Relaxed structures from a DFT study of SiH4 adsorbed on bare β-Si3N4(0001)

They can include metastable forms and reference structures, such as a clean host or a free molecule. Learned potentials proposed many of the starting structures, and made any amorphous part.

A slab (H22N60Si46), relaxed in r2SCAN+rVV10 with the first 60 atoms held:
128
Lattice="13.1581 0 0 -6.5791 11.3953 0 0 0 24" pbc="T T F"
H 10.907 0.976 5
H 6.859 1.361 5
H 1.971 1.461 5
H 4.328 4.775 5
H 0.28 5.159 5
H 8.55 5.26 5
H -2.251 8.573 5
H 6.859 8.957 5
H 1.971 9.058 5
H 4.546 1.866 5.36
H -0.657 2.727 5.36
H 9.268 3.005 5.359
H -2.033 5.664 5.36
H 5.922 6.525 5.36
H 2.689 6.803 5.359
H 4.546 9.463 5.36
H -0.657 10.323 5.36
H -3.89 10.602 5.359
N 8.772 0 6.197
Si 10.487 0.212 6.197
Si 7.731 1.379 6.197
Si 1.52 2.207 6.197
N -0.203 2.392 6.197
N 4.609 2.426 6.197
N 8.752 2.779 6.197
N 2.193 3.798 6.197
Si 3.908 4.011 6.197
Si 1.152 5.177 6.197
Si 8.099 6.006 6.197
N -1.97 6.225 6.197
N 6.376 6.191 6.197
N 2.173 6.577 6.197
N -4.386 7.597 6.197
Si -2.672 7.809 6.197
Si 7.731 8.975 6.197
Si 1.52 9.804 6.197
N -0.203 9.989 6.197
N 4.609 10.023 6.197
N -4.406 10.375 6.197
N 4.386 0 7.649
N 10.985 1.02 7.649
N 1.97 1.372 7.649
N 6.782 1.406 7.649
Si 5.059 1.591 7.649
Si -1.152 2.42 7.649
Si 9.251 3.586 7.649
N -2.193 3.799 7.649
N 4.406 4.818 7.649
N 0.203 5.205 7.649
N 8.549 5.171 7.649
Si -1.52 5.389 7.649
Si 5.427 6.218 7.649
Si 2.672 7.384 7.649
N 4.386 7.597 7.649
N -2.173 8.617 7.649
N 1.97 8.969 7.649
N 6.782 9.003 7.649
Si 5.059 9.188 7.649
Si -1.152 10.017 7.649
Si -3.908 11.183 7.649
N 8.771 0.001 9.116
Si 10.502 0.188 9.073
Si 7.746 1.406 9.073
Si 1.487 2.204 9.089
N -0.234 2.358 9.114
N 4.657 2.415 9.116
N 8.735 2.823 9.114
N 2.197 3.796 9.115
Si 3.923 3.981 9.073
Si 1.17 5.199 9.071
Si 8.066 6.004 9.073
N -1.925 6.215 9.115
N 6.345 6.157 9.115
N 2.159 6.62 9.113
N -4.385 7.594 9.119
Si -2.654 7.779 9.072
Si 7.748 8.998 9.066
Si 1.489 9.805 9.072
N -0.234 9.951 9.116
N 4.656 10.016 9.115
N -4.417 10.411 9.113
N 10.894 1.037 10.542
N 6.817 1.325 10.55
N 4.324 4.825 10.546
N 0.237 5.123 10.54
N 8.6 5.237 10.546
N -2.26 8.623 10.55
N 6.819 8.918 10.54
N 2.026 9.042 10.546
N 2.015 1.431 10.551
Si 5.081 1.578 10.639
Si -1.159 2.41 10.646
Si 9.256 3.61 10.635
N -2.192 3.797 10.589
Si -1.491 5.37 10.634
Si 5.401 6.203 10.637
Si 2.667 7.409 10.637
N 4.385 7.599 10.595
Si 5.083 9.176 10.636
Si -1.173 9.999 10.638
Si -3.908 11.214 10.623
N -2.192 11.39 10.597
Si 7.963 1.467 11.791
Si 3.854 3.77 11.789
Si 1.383 5.253 11.782
Si 7.909 6.147 11.793
Si -2.699 7.557 11.792
Si -5.192 9.041 11.772
Si 1.333 9.957 11.792
Si 3.88 11.374 11.788
Si 1.359 2.272 11.898
N -0.245 2.335 12.039
N 4.638 2.395 12.042
N 8.761 2.83 12.042
N -1.927 6.182 12.044
N 6.331 6.184 12.042
N 2.17 6.625 12.035
N -0.247 9.97 12.043
N 4.666 10.002 12.043
N -4.402 10.412 12.036
N 2.187 3.799 12.248
N 8.779 -0.001 12.259
N -4.379 7.587 12.26
H 2.12 1.384 13.09
H -6.307 11.292 13.918
Si 1.492 0.622 14.288
H -3.951 11.224 14.785
H 1.196 1.765 15.181

A slab (H22N60Si46), relaxed in r2SCAN+rVV10 with the first 60 atoms held:
128
Lattice="13.1581 0 0 -6.5791 11.3953 0 0 0 24" pbc="T T F"
H 10.907 0.976 5
H 6.859 1.361 5
H 1.971 1.461 5
H 4.328 4.775 5
H 0.28 5.159 5
H 8.55 5.26 5
H -2.251 8.573 5
H 6.859 8.957 5
H 1.971 9.058 5
H 4.546 1.866 5.36
H -0.657 2.727 5.36
H 9.268 3.005 5.359
H -2.033 5.664 5.36
H 5.922 6.525 5.36
H 2.689 6.803 5.359
H 4.546 9.463 5.36
H -0.657 10.323 5.36
H -3.89 10.602 5.359
N 8.772 0 6.197
Si 10.487 0.212 6.197
Si 7.731 1.379 6.197
Si 1.52 2.207 6.197
N -0.203 2.392 6.197
N 4.609 2.426 6.197
N 8.752 2.779 6.197
N 2.193 3.798 6.197
Si 3.908 4.011 6.197
Si 1.152 5.177 6.197
Si 8.099 6.006 6.197
N -1.97 6.225 6.197
N 6.376 6.191 6.197
N 2.173 6.577 6.197
N -4.386 7.597 6.197
Si -2.672 7.809 6.197
Si 7.731 8.975 6.197
Si 1.52 9.804 6.197
N -0.203 9.989 6.197
N 4.609 10.023 6.197
N -4.406 10.375 6.197
N 4.386 0 7.649
N 10.985 1.02 7.649
N 1.97 1.372 7.649
N 6.782 1.406 7.649
Si 5.059 1.591 7.649
Si -1.152 2.42 7.649
Si 9.251 3.586 7.649
N -2.193 3.799 7.649
N 4.406 4.818 7.649
N 0.203 5.205 7.649
N 8.549 5.171 7.649
Si -1.52 5.389 7.649
Si 5.427 6.218 7.649
Si 2.672 7.384 7.649
N 4.386 7.597 7.649
N -2.173 8.617 7.649
N 1.97 8.969 7.649
N 6.782 9.003 7.649
Si 5.059 9.188 7.649
Si -1.152 10.017 7.649
Si -3.908 11.183 7.649
N 8.772 0.01 9.117
Si 10.499 0.21 9.106
Si 7.745 1.409 9.072
Si 1.492 2.207 9.072
N -0.227 2.366 9.107
N 4.657 2.417 9.114
N 8.743 2.82 9.113
N 2.196 3.801 9.12
Si 3.925 3.98 9.072
Si 1.166 5.201 9.073
Si 8.068 6.005 9.074
N -1.927 6.216 9.112
N 6.343 6.16 9.115
N 2.161 6.618 9.113
N 8.765 7.595 9.121
Si -2.662 7.783 9.071
Si 7.747 9.008 9.088
Si 1.495 9.814 9.067
N -0.228 9.952 9.11
N 4.629 10.018 9.11
N -4.421 10.419 9.113
N 6.815 1.325 10.542
N 2.038 1.443 10.539
N 4.328 4.826 10.546
N 0.241 5.14 10.548
N 8.589 5.231 10.549
N -2.265 8.631 10.537
N 2.047 9.046 10.536
Si 5.073 9.153 10.546
N 10.96 0.995 10.573
Si 5.084 1.57 10.635
Si -1.163 2.41 10.63
Si 9.254 3.606 10.637
N -2.19 3.799 10.586
Si -1.498 5.381 10.637
Si 5.411 6.195 10.635
Si 2.653 7.409 10.631
N 4.38 7.592 10.614
N 6.797 8.947 10.55
Si -1.176 9.997 10.632
Si -3.908 11.196 10.643
N -2.191 11.391 10.589
Si 7.961 1.437 11.787
Si 1.358 2.363 11.786
Si 3.887 3.768 11.795
Si 1.383 5.264 11.794
Si 7.92 6.171 11.79
Si -2.727 7.578 11.78
Si 1.33 9.98 11.758
Si 7.858 9.087 11.907
N -0.218 2.431 12.024
N 4.654 2.388 12.042
N 8.774 2.796 12.028
N -1.944 6.204 12.032
N 6.335 6.188 12.041
N 2.182 6.631 12.046
N -0.246 9.949 12.028
N 4.668 10.018 12.023
N -4.438 10.44 12.031
Si 10.547 0.227 12.063
N -4.391 7.606 12.249
N 2.199 11.375 12.231
N 2.214 3.807 12.262
H 6.784 8.973 13.202
H 11.009 0.938 13.254
Si 5.241 9.285 13.447
H 4.735 7.945 13.784
H 5.312 10.232 14.575

A slab (H22N60Si46), relaxed in r2SCAN+rVV10 with the first 60 atoms held:
128
Lattice="13.1581 0 0 -6.5791 11.3953 0 0 0 24" pbc="T T F"
H 10.907 0.976 5
H 6.859 1.361 5
H 1.971 1.461 5
H 4.328 4.775 5
H 0.28 5.159 5
H 8.55 5.26 5
H -2.251 8.573 5
H 6.859 8.957 5
H 1.971 9.058 5
H 4.546 1.866 5.36
H -0.657 2.727 5.36
H 9.268 3.005 5.359
H -2.033 5.664 5.36
H 5.922 6.525 5.36
H 2.689 6.803 5.359
H 4.546 9.463 5.36
H -0.657 10.323 5.36
H -3.89 10.602 5.359
N 8.772 0 6.197
Si 10.487 0.212 6.197
Si 7.731 1.379 6.197
Si 1.52 2.207 6.197
N -0.203 2.392 6.197
N 4.609 2.426 6.197
N 8.752 2.779 6.197
N 2.193 3.798 6.197
Si 3.908 4.011 6.197
Si 1.152 5.177 6.197
Si 8.099 6.006 6.197
N -1.97 6.225 6.197
N 6.376 6.191 6.197
N 2.173 6.577 6.197
N -4.386 7.597 6.197
Si -2.672 7.809 6.197
Si 7.731 8.975 6.197
Si 1.52 9.804 6.197
N -0.203 9.989 6.197
N 4.609 10.023 6.197
N -4.406 10.375 6.197
N 4.386 0 7.649
N 10.985 1.02 7.649
N 1.97 1.372 7.649
N 6.782 1.406 7.649
Si 5.059 1.591 7.649
Si -1.152 2.42 7.649
Si 9.251 3.586 7.649
N -2.193 3.799 7.649
N 4.406 4.818 7.649
N 0.203 5.205 7.649
N 8.549 5.171 7.649
Si -1.52 5.389 7.649
Si 5.427 6.218 7.649
Si 2.672 7.384 7.649
N 4.386 7.597 7.649
N -2.173 8.617 7.649
N 1.97 8.969 7.649
N 6.782 9.003 7.649
Si 5.059 9.188 7.649
Si -1.152 10.017 7.649
Si -3.908 11.183 7.649
N 8.771 0.001 9.119
Si 10.504 0.189 9.075
Si 7.746 1.407 9.073
Si 1.486 2.205 9.091
N -0.234 2.359 9.112
N 4.657 2.415 9.116
N 8.735 2.824 9.115
N 2.197 3.797 9.116
Si 3.921 3.982 9.072
Si 1.169 5.199 9.072
Si 8.066 6.003 9.074
N -1.926 6.214 9.114
N 6.345 6.157 9.116
N 2.16 6.62 9.112
N -4.385 7.594 9.12
Si -2.654 7.778 9.071
Si 7.747 8.996 9.069
Si 1.49 9.805 9.073
N -0.233 9.952 9.115
N 4.655 10.014 9.115
N -4.416 10.407 9.108
N 10.898 1.036 10.544
N 2.017 1.429 10.546
N 4.333 4.818 10.549
N 0.236 5.124 10.539
N 8.601 5.239 10.547
N -2.257 8.622 10.548
N 6.82 8.929 10.547
N 2.021 9.038 10.548
N 6.815 1.331 10.551
Si 5.08 1.576 10.633
Si -1.154 2.41 10.646
Si 9.257 3.612 10.636
N -2.191 3.796 10.589
Si -1.491 5.369 10.634
Si 5.402 6.203 10.638
Si 2.667 7.406 10.638
N 4.385 7.596 10.592
Si 5.081 9.175 10.637
Si -1.171 9.997 10.634
Si -3.91 11.214 10.608
N -2.191 11.389 10.595
Si 7.966 1.469 11.79
Si 3.847 3.772 11.791
Si 1.381 5.243 11.783
Si 7.91 6.152 11.794
Si -2.702 7.558 11.79
Si -5.197 9.053 11.788
Si 1.335 9.96 11.793
Si 3.884 11.376 11.794
Si 1.368 2.248 11.918
N -0.237 2.347 12.035
N 4.616 2.383 12.043
N 8.761 2.833 12.043
N -1.932 6.182 12.043
N 6.331 6.184 12.043
N 2.172 6.614 12.032
N -0.247 9.98 12.043
N 4.652 9.994 12.042
N -4.385 10.416 12.031
N 8.779 0.002 12.259
N 2.187 3.793 12.251
N -4.381 7.594 12.262
H 2.019 1.337 13.117
H 4.26 0.018 13.503
Si 3.083 0.675 14.073
H -4.409 11.198 14.839
H 3.412 1.884 14.861

A slab (H22N60Si46), relaxed in r2SCAN+rVV10 with the first 60 atoms held:
128
Lattice="13.1581 0 0 -6.5791 11.3953 0 0 0 24" pbc="T T F"
H 10.907 0.976 5
H 6.859 1.361 5
H 1.971 1.461 5
H 4.328 4.775 5
H 0.28 5.159 5
H 8.55 5.26 5
H -2.251 8.573 5
H 6.859 8.957 5
H 1.971 9.058 5
H 4.546 1.866 5.36
H -0.657 2.727 5.36
H 9.268 3.005 5.359
H -2.033 5.664 5.36
H 5.922 6.525 5.36
H 2.689 6.803 5.359
H 4.546 9.463 5.36
H -0.657 10.323 5.36
H -3.89 10.602 5.359
N 8.772 0 6.197
Si 10.487 0.212 6.197
Si 7.731 1.379 6.197
Si 1.52 2.207 6.197
N -0.203 2.392 6.197
N 4.609 2.426 6.197
N 8.752 2.779 6.197
N 2.193 3.798 6.197
Si 3.908 4.011 6.197
Si 1.152 5.177 6.197
Si 8.099 6.006 6.197
N -1.97 6.225 6.197
N 6.376 6.191 6.197
N 2.173 6.577 6.197
N -4.386 7.597 6.197
Si -2.672 7.809 6.197
Si 7.731 8.975 6.197
Si 1.52 9.804 6.197
N -0.203 9.989 6.197
N 4.609 10.023 6.197
N -4.406 10.375 6.197
N 4.386 0 7.649
N 10.985 1.02 7.649
N 1.97 1.372 7.649
N 6.782 1.406 7.649
Si 5.059 1.591 7.649
Si -1.152 2.42 7.649
Si 9.251 3.586 7.649
N -2.193 3.799 7.649
N 4.406 4.818 7.649
N 0.203 5.205 7.649
N 8.549 5.171 7.649
Si -1.52 5.389 7.649
Si 5.427 6.218 7.649
Si 2.672 7.384 7.649
N 4.386 7.597 7.649
N -2.173 8.617 7.649
N 1.97 8.969 7.649
N 6.782 9.003 7.649
Si 5.059 9.188 7.649
Si -1.152 10.017 7.649
Si -3.908 11.183 7.649
N 8.771 0.001 9.117
Si 10.502 0.188 9.073
Si 7.746 1.406 9.073
Si 1.487 2.204 9.089
N -0.234 2.358 9.114
N 4.657 2.415 9.116
N 8.735 2.823 9.114
N 2.197 3.796 9.115
Si 3.923 3.981 9.073
Si 1.17 5.199 9.071
Si 8.066 6.004 9.073
N -1.925 6.215 9.115
N 6.344 6.157 9.115
N 2.159 6.62 9.113
N -4.385 7.595 9.119
Si -2.654 7.779 9.072
Si 7.749 8.998 9.066
Si 1.489 9.805 9.072
N -0.234 9.951 9.115
N 4.656 10.016 9.115
N -4.417 10.411 9.113
N 10.894 1.037 10.542
N 6.817 1.325 10.55
N 4.324 4.825 10.546
N 0.237 5.123 10.539
N 8.6 5.237 10.546
N -2.26 8.623 10.549
N 6.819 8.918 10.54
N 2.026 9.042 10.546
N 2.015 1.431 10.551
Si 5.081 1.578 10.639
Si -1.16 2.41 10.646
Si 9.256 3.61 10.635
N -2.192 3.797 10.589
Si -1.491 5.37 10.634
Si 5.401 6.204 10.637
Si 2.667 7.409 10.637
N 4.385 7.599 10.594
Si 5.083 9.176 10.636
Si -1.173 9.999 10.638
Si -3.908 11.214 10.623
N -2.192 11.39 10.596
Si 7.962 1.468 11.791
Si 3.854 3.77 11.789
Si 1.383 5.253 11.781
Si 7.909 6.147 11.793
Si -2.699 7.557 11.792
Si -5.191 9.041 11.772
Si 1.333 9.957 11.792
Si 3.88 11.374 11.788
Si 1.359 2.273 11.897
N -0.246 2.336 12.039
N 4.637 2.394 12.042
N 8.761 2.83 12.042
N -1.927 6.182 12.044
N 6.33 6.183 12.042
N 2.17 6.625 12.035
N -0.247 9.97 12.043
N 4.666 10.002 12.043
N -4.4 10.411 12.036
N 2.187 3.8 12.248
N 8.778 0 12.259
N -4.379 7.587 12.26
H 2.121 1.385 13.091
H -6.305 11.294 13.922
Si 1.487 0.634 14.293
H -3.954 11.242 14.797
H 1.183 1.781 15.179
